Relaxed structures from a DFT study of interstitial H in amorphous In-Ga-Zn oxide (In:Ga:Zn = 4:2:3)

They can include metastable forms and reference structures, such as a clean host or a free molecule. Learned potentials proposed many of the starting structures, and made any amorphous part.

A periodic cell (Ga16HIn32O96Zn24, charge -1), relaxed in HSE06:
169
Lattice="13.0016 0 0 0 13.0016 0 0 0 13.0016" pbc="T T T"
O 8.586 1.093 0.08
In 5.118 1.924 0.121
Zn 9.983 4.543 0.301
O 9.562 6.439 0.334
In 7.48 10.659 0.318
O 7.764 8.627 0.411
O 1.416 12.564 0.676
O 12.364 1.773 0.805
O 3.238 2.458 0.784
O 4.436 7.945 0.816
O 11.125 11.959 0.911
O 5.775 5.103 0.991
Ga 2.161 3.911 1.054
Ga 4.201 9.739 1.206
O 2.881 5.55 1.262
O 12.543 7.205 1.327
Zn 1.473 6.956 1.427
O 10.625 9.423 1.536
Zn 12.645 12.957 1.456
O 5.992 0.925 1.62
Ga 4.499 6.296 1.626
O 5.671 10.748 1.552
In 8.01 1 2.047
O 10.949 4.181 1.976
In 8.83 7.788 1.968
O 8.141 11.737 2.046
Ga 12.448 3.08 2.074
O 2.845 10.323 2.26
Zn 2.018 12.041 2.431
Zn 5.054 12.449 2.364
O 1.078 3.767 2.518
Ga 11.908 8.444 2.473
Zn 9.962 11.153 2.456
O 8.142 3.08 2.57
In 6.699 4.529 2.904
O 7.578 6.479 2.973
O 3.37 0.143 3.178
O 2.16 7.482 3.212
O 9.595 0.835 3.364
Zn 11.065 5.631 3.376
O 4.892 6.223 3.411
O 10.555 7.501 3.365
O 0.274 12.378 3.382
O 8.559 9.318 3.467
O 12.997 9.49 3.502
Zn 1.986 9.303 3.616
O 12.158 2.469 3.825
In 9.937 2.887 3.764
Zn 3.769 1.957 3.874
O 5.254 3.172 3.884
In 7.153 10.77 3.872
O 5.609 12.102 4.184
O 10.64 11.191 4.301
O 12.714 5.634 4.388
Ga 12.444 11.007 4.386
Zn 0.431 0.965 4.569
O 9.84 4.772 4.611
In 6.477 7.209 4.59
In 0.772 3.905 4.695
In 3.25 6.61 4.667
O 1.99 2.245 4.797
O 6.061 9.247 4.795
In 9.702 8.622 5.04
O 6.912 4.819 5.093
In 3.637 12.191 5.12
O 2.855 10.189 5.225
In 9.881 12.964 5.279
O 7.954 12.019 5.47
Ga 5.963 3.265 5.591
Zn 6.309 0.163 5.728
O 4.4 1.127 5.678
O 2.272 5.142 5.658
O 9.981 2.1 5.775
Ga 8.579 5.247 5.822
O 8.341 7.137 5.864
O 12.066 0.386 5.997
In 12.846 6.777 6.004
O 4.765 7.25 5.978
O 1.798 12.934 6.082
O 11.411 8.191 6.152
O 12.885 10.675 6.185
O 6.941 1.893 6.434
O 1.491 7.908 6.474
In 4.837 9.479 6.457
O 12.878 3.283 6.653
Ga 1.782 9.744 6.695
In 2.714 1.693 6.781
Ga 11.57 2.057 6.762
O 9.249 9.699 6.797
O 4.955 11.622 6.819
O 5.048 3.665 7.133
Zn 3.414 4.658 7.106
Ga 0.402 12.283 7.125
Zn 8.404 11.377 7.337
O 8.701 4.302 7.355
O 9.421 0.062 7.481
In 8.713 2.204 7.522
In 11.414 9.552 7.738
Zn 5.347 6.966 7.874
In 8.2 8.143 7.89
O 3.252 9.155 7.869
O 2.377 3.257 8.049
O 12.959 5.985 7.953
O 6.165 8.88 7.997
O 1.517 10.986 8.039
O 7.091 6.438 8.3
O 3.69 0.894 8.547
O 10.677 2.227 8.459
In 0.583 4.064 8.508
O 3.749 6.098 8.465
Ga 4.788 12.415 8.463
O 12.831 0.238 8.566
In 1.869 7.337 8.563
In 5.629 2.376 8.666
O 10.098 8.211 8.835
O 6.242 0.397 9.035
O 12.889 8.457 9.062
O 7.894 10.855 9.144
In 10.77 0.125 9.16
O 10.91 10.989 9.168
In 8.083 5.037 9.303
O 7.599 2.934 9.425
In 11.5 6.763 9.354
Ga 2.639 10.337 9.405
O 10.07 5.355 9.642
O 4.428 11.047 9.671
Zn 10.717 3.601 9.931
O 1.821 5.451 9.942
Ga 3.617 5.002 10.017
In 6.264 9.684 9.973
O 4.339 3.311 10.097
Zn 3.173 1.727 10.246
O 12.591 3.598 10.196
O 2.3 8.64 10.239
Zn 7.501 12.449 10.195
In 9.573 9.796 10.331
Zn 0.61 12.818 10.282
O 9.058 0.547 10.491
O 7.932 8.497 10.461
O 1.817 11.43 10.691
H 5.101 8.479 10.844
O 11.796 0.517 11.143
O 1.519 1.409 11.137
O 12.362 6.619 11.248
In 0.297 8.597 11.215
O 7.466 5.574 11.317
In 8.242 2.346 11.425
O 4.458 5.817 11.454
O 6.49 11.279 11.56
Zn 4.526 11.688 11.622
Zn 0.945 5.59 11.694
O 10.976 8.839 11.67
In 12.79 2.381 11.829
O 10.035 3.327 11.821
In 3.611 7.905 11.826
O 4.14 0.573 11.864
Zn 8.118 7.3 11.992
O 6.41 3.111 12.132
O 9.461 10.994 12.148
Ga 5.986 4.946 12.153
In 10.149 0.013 12.339
O 1.708 7.357 12.468
O 3.565 10.189 12.51
Zn 1.717 10.965 12.579
O 0.866 4.004 12.745
O 0.034 10.051 12.665
Zn 2.391 0.941 12.836
Zn 11.272 7.155 12.785
Ga 11.177 10.23 12.946
